Relaxed structures from a DFT study of Mo(N(CH3)2)3 adsorbed on Si-terminated hexagonal MoSi2(10-11)

They can include metastable forms and reference structures, such as a clean host or a free molecule. Learned potentials proposed many of the starting structures, and made any amorphous part.

A slab (C6H18Mo31N3Si70), relaxed in rev-vdW-DF2 with the first 45 atoms held:
128
Lattice="13.8718 0 0 -5.2924 12.8226 0 0 0 25" pbc="T T F"
Si 7.802 1.327 6.018
Si 2.546 1.763 6
Si 3.97 3.891 6.018
Si -1.287 4.328 6
Si 0.137 6.456 6.018
Si 8.752 6.892 6
Si -3.696 9.02 6.018
Si 4.919 9.457 6
Si 6.343 11.585 6.018
Si 1.086 12.021 6
Si 11.927 1.24 6.596
Si 8.094 3.804 6.596
Si 4.261 6.369 6.596
Si 0.429 8.933 6.596
Si -3.404 11.498 6.596
Si 5.538 2.025 7.139
Mo 0.258 2.458 7.148
Si 1.705 4.59 7.139
Mo 10.297 5.023 7.148
Si -2.128 7.154 7.139
Mo 6.464 7.587 7.148
Si 7.911 9.719 7.139
Mo 2.631 10.152 7.148
Si 4.079 12.283 7.139
Mo -1.202 12.716 7.148
Mo 9.633 1.958 7.717
Mo 5.8 4.523 7.717
Mo 1.968 7.087 7.717
Mo -1.865 9.652 7.717
Mo 8.174 12.216 7.717
Mo 7.054 0.176 8.287
Si 1.803 0.589 8.296
Mo 3.221 2.74 8.287
Si 11.842 3.153 8.296
Mo -0.612 5.305 8.287
Si 8.009 5.718 8.296
Mo 9.427 7.869 8.287
Si 4.176 8.282 8.296
Mo 5.594 10.434 8.287
Si 0.343 10.847 8.296
Si 11.172 0.112 8.839
Si 7.34 2.676 8.839
Si 3.507 5.241 8.839
Si -0.326 7.805 8.839
Si -4.159 10.37 8.839
Si 4.671 0.891 9.422
Si 13.305 1.323 9.366
Si 0.842 3.441 9.424
Si 9.479 3.888 9.376
Si 10.903 5.99 9.419
Si 5.635 6.451 9.391
Si 7.083 8.565 9.418
Si 1.809 9.011 9.399
Si 3.239 11.152 9.407
Si -2.019 11.577 9.383
Si 8.801 0.799 10.068
Si 4.979 3.352 10.056
Si 1.126 5.907 10.096
Si -2.678 8.473 10.063
Si 7.346 11.043 10.073
Mo 11.01 1.959 10.476
Mo 7.186 4.526 10.481
Si 4.819 9.286 10.478
Si 0.981 11.857 10.487
Mo -4.32 12.208 10.487
Si 2.388 1.546 10.572
Si -1.408 4.119 10.59
Si 8.607 6.68 10.571
Mo 3.35 7.082 10.576
Mo -0.462 9.659 10.562
Mo 2.717 4.018 11.119
Mo 6.532 1.51 11.18
Mo -1.104 6.604 11.23
Mo 8.908 9.166 11.158
Mo 5.079 11.757 11.166
Mo 0.048 2.188 11.594
Mo 10.121 4.774 11.611
Mo 6.287 7.356 11.63
Mo 2.496 9.977 11.603
Mo -1.381 12.506 11.617
Si 12.569 0.111 11.832
Si 8.743 2.699 11.834
Si 4.929 5.217 11.811
Si -2.788 10.43 11.845
Si 1.147 7.92 12.004
Si 4.189 2.149 12.203
Si 10.387 7.233 12.202
Si 6.624 9.859 12.237
Si 2.776 12.452 12.225
Si 0.336 4.56 12.367
Si 2.349 5.913 12.717
Si 4.244 8.464 12.667
Si -1.359 8.598 12.711
Si 0.394 11.022 12.685
Si 1.663 0.399 12.827
Si 10.248 0.987 12.849
Si 11.699 2.914 12.795
Si 7.894 5.509 12.819
Si 6.436 3.574 12.85
Si 8.791 11.252 12.863
Mo 0.118 6.433 13.891
N 2.387 5.969 14.533
N -1.052 8.373 14.49
H 2.143 3.853 14.611
H -2.088 5.177 14.574
H 0.825 9.347 14.74
H -2.988 7.514 14.781
H 2.853 8.013 14.857
H 3.76 4.446 15.095
C 2.676 4.651 15.147
H 4.18 6.871 15.251
C 3.086 7.027 15.28
C -2.297 8.211 15.276
C -0.113 9.189 15.289
H -2.806 9.184 15.388
H -0.558 10.17 15.535
C -1.643 5.04 15.579
H -1.545 3.949 15.738
N -0.352 5.699 15.672
H 2.367 4.646 16.201
H 0.105 8.66 16.233
H 11.508 5.438 16.32
H 2.772 7.016 16.336
H -2.046 7.816 16.272
C 0.171 5.697 17.016
H 1.113 6.252 17.082
H 0.339 4.665 17.385
H -0.549 6.17 17.714

A slab (C6H18Mo31N3Si70), relaxed in rev-vdW-DF2 with the first 45 atoms held:
128
Lattice="13.8718 0 0 -5.2924 12.8226 0 0 0 25" pbc="T T F"
Si 7.802 1.327 6.018
Si 2.546 1.763 6
Si 3.97 3.891 6.018
Si -1.287 4.328 6
Si 0.137 6.456 6.018
Si 8.752 6.892 6
Si -3.696 9.02 6.018
Si 4.919 9.457 6
Si 6.343 11.585 6.018
Si 1.086 12.021 6
Si 11.927 1.24 6.596
Si 8.094 3.804 6.596
Si 4.261 6.369 6.596
Si 0.429 8.933 6.596
Si -3.404 11.498 6.596
Si 5.538 2.025 7.139
Mo 0.258 2.458 7.148
Si 1.705 4.59 7.139
Mo 10.297 5.023 7.148
Si -2.128 7.154 7.139
Mo 6.464 7.587 7.148
Si 7.911 9.719 7.139
Mo 2.631 10.152 7.148
Si 4.079 12.283 7.139
Mo -1.202 12.716 7.148
Mo 9.633 1.958 7.717
Mo 5.8 4.523 7.717
Mo 1.968 7.087 7.717
Mo -1.865 9.652 7.717
Mo 8.174 12.216 7.717
Mo 7.054 0.176 8.287
Si 1.803 0.589 8.296
Mo 3.221 2.74 8.287
Si 11.842 3.153 8.296
Mo -0.612 5.305 8.287
Si 8.009 5.718 8.296
Mo 9.427 7.869 8.287
Si 4.176 8.282 8.296
Mo 5.594 10.434 8.287
Si 0.343 10.847 8.296
Si 11.172 0.112 8.839
Si 7.34 2.676 8.839
Si 3.507 5.241 8.839
Si -0.326 7.805 8.839
Si -4.159 10.37 8.839
Si 4.698 0.894 9.407
Si 13.312 1.319 9.383
Si 0.838 3.455 9.422
Si 9.472 3.888 9.366
Si 10.881 6.006 9.424
Si 5.646 6.452 9.376
Si 7.071 8.555 9.419
Si 1.802 9.015 9.391
Si 3.25 11.13 9.418
Si -2.024 11.576 9.398
Si 8.805 0.785 10.073
Si 4.968 3.364 10.068
Si 1.146 5.917 10.056
Si -2.707 8.471 10.096
Si 7.36 11.037 10.063
Si 2.44 1.599 10.487
Mo 11.011 1.95 10.487
Mo 7.177 4.524 10.476
Mo 3.354 7.091 10.481
Si 0.986 11.85 10.478
Si -1.445 4.11 10.572
Si 8.631 6.684 10.59
Si 4.774 9.245 10.572
Mo -0.483 9.646 10.576
Mo -4.294 12.223 10.561
Mo -1.116 6.582 11.119
Mo 6.538 1.499 11.166
Mo 2.699 4.074 11.18
Mo 8.934 9.17 11.23
Mo 5.075 11.731 11.159
Mo 0.079 2.248 11.617
Mo 10.087 4.753 11.594
Mo 6.288 7.338 11.611
Mo 2.454 9.921 11.63
Mo -1.337 12.542 11.603
Si 12.543 0.172 11.845
Si 8.736 2.676 11.832
Si 4.91 5.264 11.834
Si 1.096 7.782 11.812
Si -2.685 10.482 12.002
Si 4.235 2.194 12.225
Si 0.356 4.714 12.203
Si 6.554 9.798 12.203
Si 2.791 12.424 12.237
Si 10.375 7.124 12.367
Si 1.853 0.763 12.685
Si -1.484 8.476 12.719
Si 0.411 11.028 12.667
Si 8.682 11.164 12.712
Si 11.702 2.963 12.827
Si 6.415 3.551 12.848
Si 7.865 5.477 12.795
Si 2.603 6.139 12.85
Si 4.061 8.074 12.819
Si 10.25 0.994 12.863
Mo 10.155 8.998 13.89
N -1.447 8.532 14.535
N 8.993 10.942 14.49
H -1.69 6.415 14.611
H 7.947 7.755 14.567
H -2.997 11.905 14.735
H 7.055 10.089 14.785
H -0.978 10.576 14.86
H -0.075 7.009 15.1
C -1.159 7.213 15.148
H 0.348 9.431 15.253
C -0.746 9.588 15.282
C 7.749 10.784 15.278
C -3.934 11.751 15.287
H 7.243 11.759 15.391
H -4.373 12.733 15.538
C 8.389 7.615 15.574
H 8.479 6.523 15.732
N 9.684 8.265 15.671
H -1.471 7.207 16.202
H -3.714 11.218 16.229
H 7.669 8.018 16.313
H -1.06 9.578 16.339
H 8 10.388 16.274
C 10.203 8.262 17.015
H -2.725 8.813 17.084
H 10.365 7.23 17.387
H 9.483 8.74 17.71

A slab (C6H18Mo31N3Si70, net moment 0.4 μB), relaxed in rev-vdW-DF2 with the first 45 atoms held:
128
Lattice="13.8718 0 0 -5.2924 12.8226 0 0 0 25" pbc="T T F"
Si 7.802 1.327 6.018
Si 2.546 1.763 6
Si 3.97 3.891 6.018
Si -1.287 4.328 6
Si 0.137 6.456 6.018
Si 8.752 6.892 6
Si -3.696 9.02 6.018
Si 4.919 9.457 6
Si 6.343 11.585 6.018
Si 1.086 12.021 6
Si 11.927 1.24 6.596
Si 8.094 3.804 6.596
Si 4.261 6.369 6.596
Si 0.429 8.933 6.596
Si -3.404 11.498 6.596
Si 5.538 2.025 7.139
Mo 0.258 2.458 7.148
Si 1.705 4.59 7.139
Mo 10.297 5.023 7.148
Si -2.128 7.154 7.139
Mo 6.464 7.587 7.148
Si 7.911 9.719 7.139
Mo 2.631 10.152 7.148
Si 4.079 12.283 7.139
Mo -1.202 12.716 7.148
Mo 9.633 1.958 7.717
Mo 5.8 4.523 7.717
Mo 1.968 7.087 7.717
Mo -1.865 9.652 7.717
Mo 8.174 12.216 7.717
Mo 7.054 0.176 8.287
Si 1.803 0.589 8.296
Mo 3.221 2.74 8.287
Si 11.842 3.153 8.296
Mo -0.612 5.305 8.287
Si 8.009 5.718 8.296
Mo 9.427 7.869 8.287
Si 4.176 8.282 8.296
Mo 5.594 10.434 8.287
Si 0.343 10.847 8.296
Si 11.172 0.112 8.839
Si 7.34 2.676 8.839
Si 3.507 5.241 8.839
Si -0.326 7.805 8.839
Si -4.159 10.37 8.839
Si 4.671 0.895 9.421
Si 13.306 1.322 9.368
Si 0.843 3.443 9.426
Si 9.479 3.884 9.377
Si 10.894 5.987 9.415
Si 5.636 6.451 9.39
Si 7.083 8.566 9.42
Si 1.809 9.011 9.403
Si 3.245 11.149 9.406
Si -2.022 11.585 9.378
Si 8.803 0.798 10.065
Si 4.974 3.356 10.059
Si 1.121 5.909 10.095
Si -2.671 8.466 10.053
Si 7.35 11.043 10.074
Mo 11.009 1.958 10.477
Mo 7.185 4.524 10.482
Si 4.82 9.285 10.492
Si 0.983 11.855 10.473
Mo -4.316 12.21 10.485
Si 2.386 1.555 10.574
Si -1.4 4.107 10.59
Si 8.6 6.682 10.564
Mo 3.356 7.086 10.56
Mo -0.466 9.654 10.592
Mo 2.714 4.031 11.134
Mo 6.531 1.509 11.182
Mo -1.131 6.572 11.188
Mo 8.934 9.171 11.169
Mo 5.085 11.757 11.169
Mo 0.051 2.192 11.593
Mo 10.116 4.771 11.608
Mo 6.289 7.354 11.631
Mo 2.504 9.985 11.601
Mo -1.379 12.509 11.617
Si 12.572 0.117 11.832
Si 8.742 2.695 11.83
Si 4.933 5.22 11.815
Si -2.773 10.43 11.797
Si 1.117 7.956 12.022
Si 4.188 2.154 12.208
Si 10.381 7.221 12.178
Si 6.624 9.852 12.239
Si 2.794 12.464 12.222
Si 0.336 4.564 12.398
Si 2.35 5.968 12.688
Si 4.219 8.42 12.671
Si -1.307 8.479 12.738
Si 0.45 11.101 12.699
Si 1.667 0.405 12.83
Si 11.699 2.938 12.798
Si 7.898 5.509 12.818
Si 10.262 0.993 12.853
Si 6.439 3.572 12.854
Si 8.805 11.254 12.857
Mo 0.127 6.444 13.912
N 2.275 6.031 14.511
H 2.218 3.906 14.61
N -1.247 8.328 14.554
H 10.851 7.17 14.794
H 2.534 8.116 14.832
H -0.403 3.503 14.872
H 0.467 9.547 14.867
H -3.242 8.936 15.038
C 2.589 4.758 15.197
C -2.559 8.082 15.197
H -1.094 10.349 15.238
H 3.682 4.66 15.309
C 2.75 7.161 15.33
C -0.538 9.396 15.289
H 3.84 7.086 15.499
N -0.483 5.499 15.581
C -0.617 4.064 15.788
H 12.221 3.821 16.104
H 2.12 4.748 16.192
H 2.245 7.137 16.311
H -2.417 7.944 16.278
H -0.435 9.122 16.351
H 0.06 3.704 16.589
H -0.373 7.237 16.796
C -0.549 6.159 16.876
H -1.533 5.999 17.36
H 0.214 5.745 17.567

A slab (C6H18Mo31N3Si70), relaxed in rev-vdW-DF2 with the first 45 atoms held:
128
Lattice="13.8718 0 0 -5.2924 12.8226 0 0 0 25" pbc="T T F"
Si 7.802 1.327 6.018
Si 2.546 1.763 6
Si 3.97 3.891 6.018
Si -1.287 4.328 6
Si 0.137 6.456 6.018
Si 8.752 6.892 6
Si -3.696 9.02 6.018
Si 4.919 9.457 6
Si 6.343 11.585 6.018
Si 1.086 12.021 6
Si 11.927 1.24 6.596
Si 8.094 3.804 6.596
Si 4.261 6.369 6.596
Si 0.429 8.933 6.596
Si -3.404 11.498 6.596
Si 5.538 2.025 7.139
Mo 0.258 2.458 7.148
Si 1.705 4.59 7.139
Mo 10.297 5.023 7.148
Si -2.128 7.154 7.139
Mo 6.464 7.587 7.148
Si 7.911 9.719 7.139
Mo 2.631 10.152 7.148
Si 4.079 12.283 7.139
Mo -1.202 12.716 7.148
Mo 9.633 1.958 7.717
Mo 5.8 4.523 7.717
Mo 1.968 7.087 7.717
Mo -1.865 9.652 7.717
Mo 8.174 12.216 7.717
Mo 7.054 0.176 8.287
Si 1.803 0.589 8.296
Mo 3.221 2.74 8.287
Si 11.842 3.153 8.296
Mo -0.612 5.305 8.287
Si 8.009 5.718 8.296
Mo 9.427 7.869 8.287
Si 4.176 8.282 8.296
Mo 5.594 10.434 8.287
Si 0.343 10.847 8.296
Si 11.172 0.112 8.839
Si 7.34 2.676 8.839
Si 3.507 5.241 8.839
Si -0.326 7.805 8.839
Si -4.159 10.37 8.839
Si 4.673 0.885 9.423
Si 13.306 1.319 9.376
Si 0.837 3.438 9.425
Si 9.479 3.89 9.378
Si 10.889 5.999 9.422
Si 5.645 6.452 9.389
Si 7.091 8.563 9.421
Si 1.81 9.018 9.38
Si 3.229 11.152 9.417
Si -2.027 11.581 9.373
Si 8.794 0.793 10.078
Si 4.976 3.351 10.065
Si 1.132 5.894 10.086
Si -2.692 8.463 10.089
Si 7.346 11.04 10.079
Mo 11.003 1.96 10.469
Mo 7.187 4.528 10.481
Si 4.817 9.287 10.488
Mo -0.48 9.639 10.522
Si 0.958 11.841 10.545
Mo -4.32 12.214 10.481
Si 2.388 1.549 10.575
Si -1.403 4.115 10.588
Si 8.623 6.688 10.6
Mo 3.356 7.08 10.581
Mo 2.702 4.022 11.127
Mo -1.122 6.597 11.126
Mo 6.524 1.501 11.184
Mo 8.927 9.181 11.189
Mo 5.082 11.759 11.173
Mo 0.053 2.212 11.601
Mo 10.119 4.78 11.615
Mo 6.292 7.356 11.627
Mo 2.472 9.962 11.597
Mo -1.392 12.491 11.61
Si 12.575 0.128 11.828
Si 8.738 2.701 11.83
Si 4.929 5.221 11.812
Si -2.757 10.411 11.813
Si 1.11 7.877 11.881
Si 4.177 2.136 12.21
Si 10.445 7.247 12.244
Si 6.617 9.851 12.239
Si 2.755 12.422 12.229
Si 0.328 4.628 12.358
Si 2.36 5.938 12.718
Si 4.226 8.449 12.677
Si 0.241 10.799 12.733
Si 1.661 0.411 12.829
Si 10.251 0.999 12.842
Si 11.693 2.938 12.773
Si 6.433 3.578 12.849
Si 7.897 5.512 12.82
Si -1.152 8.497 12.872
Si 8.821 11.255 12.854
Mo 0.136 6.616 14.066
H 2.026 3.802 14.5
N 2.344 5.91 14.537
H -0.112 3.507 14.985
H 2.973 7.895 14.982
H -0.126 9.791 15.039
C 2.506 4.563 15.129
N -1.025 5.414 15.117
H 4.256 6.64 15.108
H 3.58 4.317 15.207
H 10.742 5.545 15.217
C 3.191 6.863 15.289
H 12.039 3.479 15.458
H -2.274 7.082 15.518
C -0.884 4.037 15.554
C -2.239 5.998 15.691
N 0.33 7.834 15.691
C 0.414 9.274 15.844
H 1.464 9.634 15.819
H 2.063 4.546 16.138
H 2.997 6.765 16.365
H -0.609 4.022 16.629
H -2.288 5.799 16.778
H -0.017 9.588 16.814
H 0.636 6.13 16.931
C 0.545 7.221 16.999
H 1.446 7.621 17.502
H -0.311 7.453 17.663
